Relaxed structures from a DFT study of interstitial Cu at the antiphase boundary on (110) in GaP (F-43m); after sliding sideways from the ideal structure

They can include metastable forms, forms that only their symmetry keeps from distorting, and reference structures, such as a clean host or a free molecule. Many lattices were held, and may come from another functional. Learned potentials proposed many of the starting structures, and made any amorphous part.

A periodic cell with the fault and a point defect at one site (1 Cu, 108 Ga and 108 P atoms, charge +1), relaxed in r2SCAN:
217
Lattice="0 10.9329 0 -11.5961 0 0 0 0 34.8195" pbc="T T T"
Ga -9.665 2.957 0.933
Ga -5.801 2.951 0.929
Ga -1.938 2.957 0.933
P -7.731 4.316 0.921
P -3.871 4.316 0.921
P -0.003 4.321 0.933
Ga -9.658 8.413 0.92
Ga -5.801 8.412 0.936
Ga -1.945 8.413 0.92
P -7.732 9.78 0.926
P -3.871 9.78 0.926
P -0.003 9.766 0.897
Ga -7.729 0.224 2.832
Ga -3.875 0.224 2.832
Ga -0.004 0.251 2.754
Ga -7.725 5.67 2.842
Ga -3.879 5.67 2.842
P -9.662 1.589 2.885
P -5.802 1.59 2.882
P -1.942 1.588 2.886
Ga -0.004 5.679 2.857
P -9.659 7.039 2.87
P -5.802 7.047 2.892
P -1.945 7.039 2.871
Ga -9.58 8.463 4.743
Ga -2.024 8.463 4.743
P -0.004 9.849 4.724
Ga -9.673 2.949 4.835
Ga -5.802 2.949 4.83
Ga -1.931 2.949 4.836
P -7.738 4.309 4.768
P -3.867 4.309 4.769
P -0.004 4.319 4.783
Ga -5.802 8.423 4.823
P -7.701 9.83 4.783
P -3.904 9.83 4.783
Cu -0.003 8.03 6.169
Ga -7.73 0.094 6.823
Ga -3.874 0.094 6.823
Ga -0.004 0.09 6.796
P -9.668 1.505 6.768
P -5.802 1.516 6.766
P -1.938 1.505 6.769
Ga -7.693 5.514 6.786
Ga -3.911 5.515 6.786
Ga -0.004 5.48 6.834
P -9.636 6.981 6.8
P -5.803 6.986 6.752
P -1.968 6.982 6.8
P -9.664 2.588 8.696
P -5.802 2.6 8.692
P -1.94 2.588 8.696
Ga -7.739 4.012 8.67
Ga -3.864 4.012 8.67
Ga -0.004 3.991 8.709
P -9.646 8.056 8.74
P -5.802 8.052 8.691
P -1.959 8.056 8.74
Ga -7.723 9.484 8.668
Ga -3.882 9.484 8.668
Ga -0.004 9.461 8.68
Ga -9.658 1.142 10.626
Ga -1.944 1.143 10.626
Ga -5.801 1.151 10.626
Ga -5.801 6.607 10.623
P -7.73 5.243 10.675
P -3.872 5.243 10.675
P -0.003 5.252 10.688
Ga -9.658 6.599 10.653
Ga -1.944 6.599 10.653
P -7.727 10.718 10.673
P -3.875 10.719 10.673
P -0.003 10.725 10.663
P -9.665 2.523 12.554
P -5.8 2.524 12.558
P -1.936 2.524 12.554
Ga -7.731 3.886 12.603
Ga -3.869 3.887 12.603
Ga -0.002 3.886 12.608
P -9.663 7.996 12.563
P -5.8 7.991 12.55
P -1.937 7.996 12.562
Ga -7.729 9.359 12.601
Ga -3.872 9.359 12.6
Ga -0.002 9.357 12.593
Ga -9.664 1.156 14.503
Ga -5.8 1.156 14.506
Ga -1.935 1.156 14.503
P -7.733 5.261 14.513
P -3.866 5.261 14.513
P -0.002 5.261 14.517
Ga -9.665 6.625 14.509
Ga -5.799 6.624 14.502
Ga -1.934 6.625 14.509
P -7.731 10.726 14.515
P -3.868 10.726 14.515
P -0.002 10.727 14.508
P -9.665 2.525 16.435
P -5.799 2.527 16.437
P -1.935 2.526 16.435
Ga -7.732 3.891 16.44
Ga -3.867 3.892 16.441
Ga -0.001 3.891 16.443
P -9.665 7.993 16.44
P -5.799 7.992 16.435
P -1.934 7.993 16.44
Ga -7.732 9.357 16.442
Ga -3.867 9.358 16.442
Ga -0.001 9.358 16.438
Ga -9.665 1.158 18.379
Ga -5.8 1.159 18.38
Ga -1.935 1.159 18.379
P -7.733 5.261 18.357
P -3.867 5.261 18.358
P -0.002 5.261 18.359
Ga -9.665 6.624 18.382
Ga -5.8 6.624 18.379
Ga -1.935 6.624 18.382
P -7.732 10.728 18.358
P -3.868 10.728 18.358
P -0.002 10.729 18.355
P -9.666 2.528 20.317
P -5.801 2.527 20.318
P -1.936 2.528 20.317
Ga -7.733 3.892 20.28
Ga -3.868 3.892 20.28
Ga -0.003 3.892 20.281
P -9.666 7.995 20.318
P -5.801 7.994 20.317
P -1.935 7.995 20.318
Ga -7.733 9.358 20.28
Ga -3.869 9.358 20.28
Ga -0.003 9.359 20.277
P -7.734 5.252 22.196
P -3.868 5.252 22.197
P -0.003 5.252 22.198
P -7.734 10.718 22.197
P -3.868 10.718 22.197
P -0.003 10.719 22.195
Ga -9.666 1.143 22.251
Ga -5.801 1.142 22.253
Ga -1.936 1.143 22.251
Ga -9.666 6.61 22.252
Ga -5.801 6.609 22.252
Ga -1.936 6.61 22.252
P -9.666 2.598 24.166
P -5.801 2.598 24.166
P -1.936 2.598 24.166
Ga -7.734 4.014 24.206
Ga -3.868 4.014 24.206
Ga -0.003 4.014 24.207
P -9.666 8.065 24.166
P -5.801 8.065 24.166
P -1.935 8.065 24.166
Ga -7.734 9.48 24.206
Ga -3.868 9.48 24.206
Ga -0.003 9.481 24.204
Ga -7.734 0.096 26.047
Ga -3.868 0.096 26.048
Ga -0.003 0.097 26.044
Ga -7.733 5.562 26.047
Ga -3.868 5.562 26.047
Ga -0.003 5.562 26.048
P -9.666 1.512 26.089
P -5.801 1.511 26.089
P -1.936 1.512 26.089
P -9.666 6.978 26.089
P -5.801 6.978 26.089
P -1.936 6.978 26.089
Ga -9.666 2.968 28
Ga -5.8 2.966 28
Ga -1.935 2.968 28
Ga -9.666 8.433 27.999
Ga -5.801 8.433 28.001
Ga -1.935 8.433 27.999
P -7.733 4.324 28.058
P -3.868 4.324 28.058
P -0.002 4.324 28.06
P -7.733 9.79 28.059
P -3.868 9.79 28.059
P -0.003 9.791 28.055
P -9.665 1.583 29.938
P -5.8 1.581 29.938
P -1.935 1.583 29.938
P -9.666 7.048 29.936
P -5.8 7.049 29.939
P -1.935 7.048 29.936
Ga -7.733 0.218 29.973
Ga -3.867 0.218 29.973
Ga -0.002 0.219 29.968
Ga -7.733 5.684 29.973
Ga -3.868 5.684 29.973
Ga -0.002 5.683 29.976
Ga -5.8 2.949 31.873
Ga -9.665 2.951 31.874
Ga -1.935 2.951 31.875
P -7.732 4.313 31.897
P -3.868 4.313 31.897
P -0.002 4.314 31.901
Ga -9.665 8.418 31.869
Ga -5.8 8.419 31.874
Ga -1.935 8.418 31.869
P -7.733 9.782 31.899
P -3.867 9.782 31.899
P -0.002 9.781 31.889
Ga -7.733 0.217 33.814
Ga -3.868 0.217 33.814
Ga -0.003 0.22 33.798
P -9.666 1.585 33.823
P -5.801 1.582 33.82
P -1.935 1.585 33.823
Ga -7.731 5.683 33.811
Ga -3.87 5.683 33.811
Ga -0.002 5.683 33.816
P -9.664 7.047 33.813
P -1.936 7.047 33.813
P -5.801 7.051 33.821

A periodic cell with the fault and a point defect at one site (1 Cu, 108 Ga and 108 P atoms, charge +1), relaxed in r2SCAN:
217
Lattice="0 10.9329 0 -11.5961 0 0 0 0 34.8195" pbc="T T T"
P -11.594 4.305 0.94
P -7.729 4.305 0.939
P -3.864 4.305 0.939
P -11.594 9.771 0.939
P -7.729 9.771 0.939
P -3.864 9.771 0.939
Ga -9.661 2.941 0.955
Ga -5.796 2.941 0.955
Ga -1.931 2.941 0.955
Ga -9.661 8.408 0.955
Ga -5.796 8.408 0.955
Ga -1.931 8.408 0.956
Ga -11.594 0.208 2.857
Ga -7.728 0.208 2.857
Ga -3.863 0.208 2.857
P -9.661 1.572 2.899
P -5.796 1.572 2.899
P -1.931 1.572 2.899
Ga -11.594 5.674 2.857
Ga -7.728 5.674 2.857
Ga -3.863 5.674 2.857
P -9.661 7.038 2.899
P -5.796 7.039 2.899
P -1.931 7.038 2.9
Ga -9.662 2.958 4.828
Ga -5.796 2.957 4.829
Ga -1.93 2.958 4.828
P -11.594 4.316 4.78
P -7.728 4.315 4.78
P -3.863 4.315 4.78
Ga -9.661 8.424 4.829
Ga -5.796 8.424 4.829
Ga -1.93 8.424 4.829
P -11.594 9.781 4.78
P -7.728 9.781 4.779
P -3.863 9.781 4.78
P -9.661 1.504 6.749
P -1.931 1.504 6.749
Ga -11.594 0.09 6.783
Ga -7.729 0.088 6.784
Ga -3.864 0.088 6.784
P -5.796 1.503 6.75
Ga -11.594 5.556 6.785
Ga -7.729 5.555 6.784
Ga -3.864 5.555 6.784
P -9.661 6.971 6.751
P -5.796 6.971 6.75
P -1.931 6.97 6.751
Ga -11.595 4.008 8.627
Ga -7.728 4.008 8.627
Ga -3.865 4.009 8.627
Ga -11.595 9.473 8.624
Ga -7.729 9.475 8.627
Ga -3.864 9.475 8.628
P -9.661 2.592 8.672
P -5.797 2.591 8.673
P -1.932 2.593 8.672
P -9.661 8.058 8.674
P -5.797 8.058 8.674
P -1.932 8.058 8.674
Ga -9.657 1.139 10.578
Ga -5.797 1.14 10.583
Ga -1.938 1.139 10.578
P -11.595 5.247 10.644
P -7.728 5.245 10.644
P -3.867 5.245 10.644
Ga -9.659 6.602 10.581
Ga -5.797 6.606 10.583
Ga -1.935 6.601 10.581
P -7.728 10.713 10.645
P -3.866 10.713 10.645
P 0.001 10.721 10.638
P -9.662 2.532 12.517
P -5.798 2.521 12.529
P -1.932 2.533 12.516
P -9.654 7.984 12.529
P -5.798 7.988 12.528
P -1.942 7.983 12.529
Ga 0 9.319 12.509
Ga -7.724 3.893 12.561
Ga -3.871 3.893 12.561
Ga 0.001 3.895 12.56
Ga -7.726 9.358 12.559
Ga -3.87 9.357 12.559
Ga -9.623 1.159 14.432
Ga -1.975 1.16 14.431
Ga -5.799 1.162 14.469
P -7.73 5.261 14.489
P -3.868 5.262 14.488
P 0 5.265 14.483
Ga -9.661 6.627 14.475
Ga -5.799 6.634 14.474
Ga -1.936 6.627 14.475
P -7.719 10.713 14.498
P -3.878 10.713 14.498
P -0.001 10.705 14.469
Cu -0.012 1.158 16.413
P -9.643 2.536 16.427
P -5.801 2.511 16.427
P -1.96 2.54 16.426
Ga -7.687 3.932 16.426
Ga -3.916 3.934 16.426
Ga -0.002 3.953 16.427
P -9.65 7.981 16.427
P -5.799 7.986 16.428
P -1.947 7.981 16.427
Ga -0.001 9.303 16.425
Ga -7.725 9.358 16.428
Ga -3.872 9.358 16.428
Ga -9.624 1.16 18.42
Ga -5.8 1.162 18.386
Ga -1.975 1.161 18.42
P -7.731 5.261 18.364
P -3.869 5.262 18.365
P -0.002 5.266 18.37
Ga -9.662 6.627 18.379
Ga -5.8 6.634 18.381
Ga -1.937 6.627 18.379
P -7.721 10.714 18.357
P -3.878 10.714 18.357
P -0.001 10.709 18.378
P -9.665 2.533 20.337
P -5.8 2.522 20.326
P -1.935 2.533 20.337
Ga -7.726 3.893 20.292
Ga -3.874 3.893 20.292
Ga -0.002 3.895 20.295
P -9.656 7.985 20.324
P -5.8 7.988 20.327
P -1.944 7.984 20.324
Ga -0.002 9.322 20.339
Ga -7.727 9.358 20.295
Ga -3.872 9.358 20.295
P -7.73 5.245 22.209
P -3.869 5.245 22.21
P -0.001 5.247 22.211
P -7.731 10.713 22.209
P -3.868 10.713 22.209
P -0.001 10.721 22.214
Ga -9.659 1.139 22.275
Ga -5.8 1.14 22.271
Ga -1.94 1.139 22.275
Ga -9.662 6.602 22.272
Ga -5.799 6.605 22.271
Ga -1.937 6.602 22.272
P -9.664 2.592 24.182
P -5.799 2.591 24.18
P -1.934 2.592 24.182
Ga -7.731 4.008 24.227
Ga -3.868 4.008 24.227
Ga -0.001 4.008 24.227
P -9.664 8.057 24.18
P -5.799 8.058 24.18
P -1.934 8.057 24.179
Ga -7.731 9.474 24.227
Ga -3.867 9.474 24.226
Ga -0.001 9.473 24.229
Ga -7.731 0.087 26.07
Ga -3.867 0.087 26.07
Ga -0.001 0.09 26.071
P -9.664 1.503 26.104
P -5.799 1.503 26.103
P -1.934 1.503 26.104
Ga -7.731 5.554 26.069
Ga -3.867 5.554 26.069
Ga -0.001 5.555 26.07
P -9.664 6.97 26.103
P -5.799 6.97 26.103
P -1.934 6.97 26.103
Ga -9.665 2.957 28.026
Ga -5.799 2.957 28.025
Ga -1.933 2.957 28.026
Ga -9.664 8.423 28.025
Ga -5.799 8.423 28.025
Ga -1.933 8.423 28.025
P -7.732 4.314 28.074
P -3.866 4.314 28.074
P -0.001 4.315 28.074
P -7.732 9.781 28.075
P -3.866 9.781 28.075
P -0.001 9.781 28.074
Ga -7.731 0.208 29.997
Ga -3.866 0.207 29.997
Ga -0.001 0.207 29.997
P -9.664 1.571 29.955
P -5.798 1.572 29.955
P -1.933 1.572 29.955
Ga -7.731 5.674 29.997
Ga -3.866 5.674 29.997
Ga -0.001 5.674 29.997
P -9.664 7.038 29.955
P -5.798 7.038 29.955
P -1.933 7.038 29.955
Ga -9.663 2.94 31.899
Ga -5.798 2.941 31.899
Ga -1.932 2.94 31.899
P -7.731 4.304 31.914
P -3.865 4.304 31.914
P 0 4.304 31.914
Ga -9.663 8.407 31.899
Ga -5.798 8.408 31.899
Ga -1.933 8.407 31.899
P -7.731 9.771 31.915
P -3.865 9.771 31.915
P 0 9.77 31.914
Ga -7.73 0.208 33.837
Ga -3.864 0.208 33.836
Ga 0.001 0.207 33.837
P -9.662 1.573 33.837
P -5.797 1.573 33.837
P -1.932 1.573 33.837
Ga -7.73 5.674 33.836
Ga -3.865 5.674 33.836
Ga 0.001 5.674 33.837
P -9.663 7.04 33.837
P -5.797 7.04 33.837
P -1.932 7.039 33.837

A periodic cell with the fault and a point defect at one site (1 Cu, 108 Ga and 108 P atoms, charge +1), relaxed in r2SCAN:
217
Lattice="0 10.9329 0 -11.5961 0 0 0 0 34.8195" pbc="T T T"
P -7.732 4.307 0.935
P -3.866 4.307 0.934
P -0.001 4.307 0.935
P -7.732 9.774 0.935
P -3.866 9.774 0.935
P -0.001 9.774 0.935
Ga -9.664 2.944 0.95
Ga -5.799 2.944 0.95
Ga -1.934 2.944 0.951
Ga -9.664 8.41 0.951
Ga -5.799 8.41 0.95
Ga -1.934 8.411 0.951
Ga -7.732 0.21 2.852
Ga -3.866 0.21 2.853
Ga -0.001 0.21 2.852
P -9.664 1.574 2.894
P -5.799 1.574 2.894
P -1.934 1.574 2.894
Ga -7.731 5.677 2.852
Ga -3.866 5.676 2.852
Ga -0.001 5.677 2.852
P -9.664 7.041 2.894
P -5.799 7.041 2.894
P -1.934 7.041 2.894
Ga -9.665 2.959 4.824
Ga -5.799 2.96 4.823
Ga -1.933 2.959 4.824
P -7.732 4.317 4.775
P -3.866 4.317 4.775
P -0.001 4.317 4.775
Ga -9.664 8.425 4.824
Ga -5.798 8.426 4.824
Ga -1.933 8.425 4.824
P -7.731 9.783 4.775
P -3.866 9.783 4.775
P 0 9.783 4.775
P -9.664 1.505 6.744
P -5.798 1.505 6.744
P -1.933 1.504 6.745
P -9.664 6.971 6.746
P -5.798 6.971 6.746
P -1.933 6.971 6.745
Ga -7.731 0.091 6.778
Ga -3.865 0.089 6.78
Ga 0 0.089 6.78
Ga -7.731 5.556 6.78
Ga -3.865 5.556 6.78
Ga 0 5.556 6.78
Ga -7.73 4.009 8.622
Ga -3.863 4.009 8.622
Ga 0 4.009 8.622
Ga -7.73 9.473 8.619
Ga -3.864 9.475 8.623
Ga 0 9.475 8.623
P -9.663 2.592 8.667
P -5.797 2.593 8.667
P -1.932 2.591 8.669
P -9.663 8.058 8.67
P -5.797 8.058 8.67
P -1.932 8.058 8.669
Ga -9.668 1.14 10.574
Ga -5.791 1.14 10.574
Ga -1.932 1.14 10.578
P -7.73 5.247 10.639
P -3.862 5.246 10.639
P -0.001 5.246 10.639
Ga -9.665 6.602 10.577
Ga -5.794 6.602 10.577
Ga -1.931 6.607 10.579
P -7.73 10.721 10.633
P -3.863 10.713 10.64
P -0.001 10.713 10.64
P -9.663 2.534 12.512
P -5.796 2.534 12.512
P -1.931 2.522 12.523
P -9.671 7.985 12.524
P -5.787 7.984 12.525
P -1.931 7.989 12.523
Ga -7.729 9.32 12.506
Ga -7.73 3.896 12.555
Ga -3.857 3.894 12.557
Ga -0.005 3.894 12.557
Ga -3.859 9.359 12.555
Ga -0.003 9.359 12.555
Ga -9.701 1.162 14.429
Ga -5.754 1.163 14.429
Ga -1.931 1.165 14.464
P -7.728 5.267 14.479
P -3.861 5.264 14.483
P 0.001 5.263 14.483
Ga -9.663 6.629 14.47
Ga -5.793 6.629 14.471
Ga -1.93 6.636 14.469
P -7.729 10.709 14.464
P -3.852 10.715 14.493
P -0.009 10.715 14.493
Cu -7.712 1.159 16.413
P -9.681 2.54 16.423
P -5.768 2.545 16.423
P -1.928 2.514 16.422
Ga -3.811 3.938 16.422
Ga -0.041 3.935 16.422
Ga -7.726 3.956 16.423
P -9.675 7.984 16.422
P -5.782 7.985 16.422
P -1.93 7.989 16.422
Ga -7.729 9.307 16.421
Ga -3.857 9.361 16.423
Ga -0.004 9.362 16.423
Ga -9.701 1.164 18.416
Ga -5.753 1.166 18.417
Ga -1.93 1.167 18.381
P -11.594 5.265 18.359
P -7.728 5.269 18.366
P -3.861 5.266 18.36
Ga -9.663 6.632 18.375
Ga -5.793 6.631 18.375
Ga -1.929 6.638 18.376
P -7.728 10.713 18.375
P -3.851 10.718 18.352
P -0.009 10.717 18.352
P -9.661 2.537 20.332
P -5.795 2.538 20.333
P -1.93 2.526 20.321
Ga -7.728 3.899 20.29
Ga -3.857 3.898 20.288
Ga -0.004 3.898 20.288
P -9.669 7.989 20.32
P -5.786 7.988 20.32
P -1.93 7.992 20.321
Ga -7.727 9.325 20.335
Ga -3.858 9.362 20.29
Ga -0.002 9.362 20.29
P -7.729 5.252 22.206
P -3.861 5.25 22.205
P 0 5.25 22.205
P -7.728 10.725 22.21
P -3.862 10.717 22.204
P 0.001 10.717 22.205
Ga -9.667 1.144 22.27
Ga -5.79 1.143 22.271
Ga -1.931 1.144 22.266
Ga -9.664 6.606 22.268
Ga -5.793 6.606 22.269
Ga -1.93 6.611 22.266
P -9.662 2.597 24.177
P -5.796 2.597 24.177
P -1.931 2.596 24.176
Ga -7.729 4.013 24.222
Ga -3.862 4.013 24.222
Ga 0.001 4.013 24.222
P -9.662 8.063 24.174
P -5.795 8.063 24.174
P -1.931 8.063 24.175
Ga -11.595 9.48 24.222
Ga -7.729 9.478 24.225
Ga -3.863 9.479 24.222
Ga -11.595 0.093 26.065
Ga -7.729 0.095 26.066
Ga -3.864 0.093 26.065
P -9.663 1.509 26.099
P -5.796 1.509 26.099
P -1.931 1.508 26.099
Ga -7.729 5.561 26.065
Ga -3.864 5.56 26.064
Ga 0.001 5.56 26.064
P -9.662 6.976 26.098
P -5.797 6.976 26.098
P -1.931 6.976 26.099
Ga -9.663 2.963 28.021
Ga -5.797 2.963 28.021
Ga -1.931 2.962 28.02
Ga -9.663 8.429 28.02
Ga -5.797 8.429 28.02
Ga -1.931 8.429 28.021
P -7.73 4.32 28.069
P -3.864 4.32 28.069
P 0.001 4.32 28.069
P -7.73 9.786 28.069
P -3.864 9.786 28.069
P 0.001 9.786 28.07
P -9.663 1.577 29.949
P -5.797 1.577 29.949
P -1.932 1.576 29.949
P -9.663 7.043 29.949
P -5.798 7.043 29.949
P -1.932 7.043 29.95
Ga -7.73 0.212 29.992
Ga -3.865 0.212 29.992
Ga 0.001 0.212 29.993
Ga -7.73 5.679 29.992
Ga -3.865 5.679 29.992
Ga 0.001 5.679 29.992
Ga -9.663 2.945 31.894
Ga -5.798 2.945 31.894
Ga -1.933 2.945 31.894
P -7.731 4.308 31.909
P -3.865 4.308 31.909
P 0 4.308 31.909
Ga -9.663 8.411 31.894
Ga -5.798 8.411 31.894
Ga -1.933 8.411 31.894
P -7.731 9.775 31.909
P -3.865 9.775 31.909
P 0 9.775 31.909
Ga -7.731 0.211 33.832
Ga -3.866 0.211 33.832
Ga 0 0.21 33.832
P -9.664 1.576 33.832
P -5.798 1.576 33.832
P -1.933 1.576 33.832
Ga -7.731 5.677 33.832
Ga -3.866 5.677 33.832
Ga 0 5.677 33.832
P -9.664 7.043 33.832
P -5.798 7.043 33.832
P -1.933 7.043 33.832

A periodic cell with the fault and a point defect at one site (1 Cu, 108 Ga and 108 P atoms, charge +1), relaxed in r2SCAN:
217
Lattice="0 10.9329 0 -11.5961 0 0 0 0 34.8195" pbc="T T T"
P -7.733 4.312 0.946
P -3.868 4.313 0.948
P -0.003 4.312 0.946
P -7.734 9.78 0.949
P -3.868 9.779 0.947
P -0.002 9.781 0.95
Ga -9.666 2.949 0.968
Ga -5.8 2.949 0.971
Ga -1.936 2.949 0.972
Ga -9.666 8.417 0.978
Ga -5.801 8.417 0.97
Ga -1.934 8.417 0.97
Ga -7.733 0.216 2.872
Ga -3.868 0.214 2.871
Ga -0.003 0.216 2.873
P -9.666 1.581 2.907
P -5.8 1.58 2.908
P -1.936 1.58 2.909
Ga -7.733 5.681 2.87
Ga -3.868 5.681 2.871
Ga -0.003 5.681 2.87
P -9.666 7.045 2.912
P -5.801 7.046 2.907
P -1.936 7.046 2.907
Ga -9.667 2.964 4.844
Ga -5.801 2.963 4.845
Ga -1.936 2.964 4.845
P -7.734 4.321 4.787
P -3.869 4.321 4.788
P -0.003 4.321 4.787
Ga -9.667 8.43 4.847
Ga -5.802 8.43 4.844
Ga -1.936 8.43 4.844
P -7.734 9.788 4.788
P -3.869 9.787 4.787
P -0.003 9.788 4.788
Ga -7.734 0.091 6.799
Ga -3.868 0.091 6.798
Ga -0.003 0.092 6.799
P -9.667 1.507 6.757
P -5.801 1.508 6.758
P -1.936 1.508 6.758
Ga -7.734 5.558 6.798
Ga -3.868 5.558 6.799
Ga -0.003 5.558 6.798
P -9.667 6.974 6.758
P -5.801 6.974 6.757
P -1.936 6.974 6.757
Ga -7.734 4.008 8.638
Ga -3.868 4.009 8.639
Ga -0.003 4.008 8.639
Ga -7.733 9.475 8.64
Ga -3.868 9.475 8.639
Ga -0.003 9.475 8.64
P -9.666 2.592 8.681
P -5.8 2.593 8.681
P -1.936 2.593 8.681
P -9.666 8.059 8.682
P -5.801 8.059 8.681
P -1.936 8.059 8.681
Ga -9.665 1.136 10.593
Ga -5.8 1.136 10.594
Ga -1.935 1.137 10.594
P -7.733 5.246 10.649
P -0.002 5.246 10.65
Ga -9.665 6.603 10.594
Ga -5.8 6.603 10.594
Ga -1.935 6.603 10.594
P -3.867 5.246 10.651
P -7.733 10.712 10.651
P -3.867 10.712 10.651
P -0.002 10.712 10.651
P -9.664 2.52 12.53
P -5.799 2.52 12.531
P -1.933 2.52 12.532
P -9.664 7.987 12.531
P -5.798 7.987 12.531
P -1.934 7.987 12.531
Ga -7.731 3.884 12.564
Ga -3.866 3.884 12.566
Ga -0.001 3.884 12.564
Ga -7.731 9.351 12.567
Ga -3.866 9.352 12.567
Ga -0.001 9.351 12.567
Ga -9.663 1.15 14.467
Ga -5.797 1.15 14.468
Ga -1.932 1.15 14.468
P -7.73 5.253 14.487
P -3.865 5.253 14.491
P 0.001 5.254 14.487
Ga -9.663 6.617 14.467
Ga -5.797 6.616 14.466
Ga -1.933 6.617 14.467
P -7.73 10.72 14.491
P -3.865 10.72 14.492
P 0.001 10.72 14.492
P -9.662 2.518 16.411
P -5.796 2.517 16.414
P -1.931 2.518 16.414
Ga -11.595 3.884 16.401
Ga -7.729 3.883 16.401
Ga -3.864 3.882 16.407
P -9.661 7.985 16.413
P -5.796 7.982 16.412
P -1.932 7.983 16.413
Ga -7.727 9.349 16.406
Ga -3.864 9.348 16.407
Ga 0 9.349 16.407
Ga -9.66 1.146 18.34
Ga -5.793 1.145 18.344
Ga -1.933 1.147 18.344
P -3.863 5.249 18.337
P -7.727 5.253 18.33
P 0 5.254 18.33
Ga -9.661 6.612 18.339
Ga -5.791 6.617 18.345
Ga -1.935 6.618 18.346
P -11.595 10.717 18.336
P -7.727 10.717 18.335
P -3.862 10.715 18.336
Ga -7.723 3.865 20.225
Ga -0.001 3.865 20.225
P -9.66 2.508 20.292
P -5.791 2.512 20.296
P -1.934 2.512 20.296
Ga -3.862 3.883 20.252
P -9.661 8.006 20.284
P -5.787 7.984 20.298
P -1.938 7.985 20.299
Ga -7.709 9.355 20.253
Ga -3.863 9.366 20.264
Ga -0.016 9.356 20.253
Ga -9.661 1.099 22.203
Ga -5.804 1.149 22.237
Ga -1.922 1.148 22.236
P -7.712 5.227 22.151
P -3.862 5.237 22.183
P -0.011 5.227 22.151
Ga -9.659 6.591 22.155
Ga -5.784 6.609 22.229
Ga -1.94 6.609 22.23
P -7.719 10.697 22.187
P -3.863 10.727 22.199
P -0.007 10.698 22.187
P -9.661 2.531 24.135
P -5.791 2.6 24.188
P -1.939 2.599 24.188
Ga -7.73 3.976 24.166
Ga -3.864 4.036 24.209
Ga 0.001 3.972 24.165
P -9.661 8.057 24.205
P -5.792 8.052 24.155
P -1.932 8.052 24.156
Ga -7.712 9.473 24.204
Ga -3.862 9.48 24.201
Ga -0.012 9.473 24.205
Cu -9.674 5.544 24.524
Ga -11.591 0.081 26.06
Ga -7.731 0.081 26.059
Ga -3.863 0.081 26.055
P -9.661 1.499 26.091
P -5.798 1.504 26.105
P -1.929 1.504 26.106
Ga -7.727 5.592 26.122
Ga -3.864 5.553 26.067
Ga -0.004 5.592 26.125
P -5.792 6.98 26.085
P -1.937 6.98 26.086
P -9.661 7.095 26.233
Ga -9.662 2.948 28.019
Ga -5.787 2.951 28.031
Ga -1.942 2.951 28.032
Ga -5.798 8.425 28.03
Ga -1.93 8.425 28.031
P -7.727 4.304 28.076
P -3.864 4.322 28.075
P -0.001 4.303 28.077
P -7.706 9.82 28.093
P -3.864 9.785 28.068
P -0.022 9.82 28.094
Ga -9.662 8.529 28.16
Ga -7.718 0.234 30.023
Ga -3.865 0.207 30.004
Ga -0.012 0.234 30.023
P -9.663 1.583 29.959
P -5.787 1.588 29.97
P -1.943 1.588 29.97
Ga -7.723 5.679 30.003
Ga -3.865 5.678 30.005
Ga -0.007 5.679 30.003
P -9.663 7.04 29.988
P -5.796 7.045 29.956
P -1.934 7.045 29.957
Ga -9.664 2.951 31.91
Ga -5.793 2.954 31.919
Ga -1.939 2.953 31.919
P -7.73 4.313 31.918
P -3.866 4.321 31.926
P -0.002 4.312 31.918
Ga -9.664 8.416 31.933
Ga -5.799 8.414 31.911
Ga -1.932 8.414 31.911
P -7.731 9.78 31.924
P -3.866 9.776 31.919
P -0.001 9.78 31.924
Ga -3.867 0.214 33.848
P -9.665 1.582 33.842
P -5.798 1.581 33.847
P -1.935 1.581 33.847
Ga -7.731 5.682 33.849
Ga -0.002 5.682 33.849
P -5.8 7.049 33.845
P -1.933 7.049 33.845
Ga -7.732 0.216 33.852
Ga -0.002 0.216 33.852
Ga -3.866 5.687 33.854
P -9.665 7.046 33.857
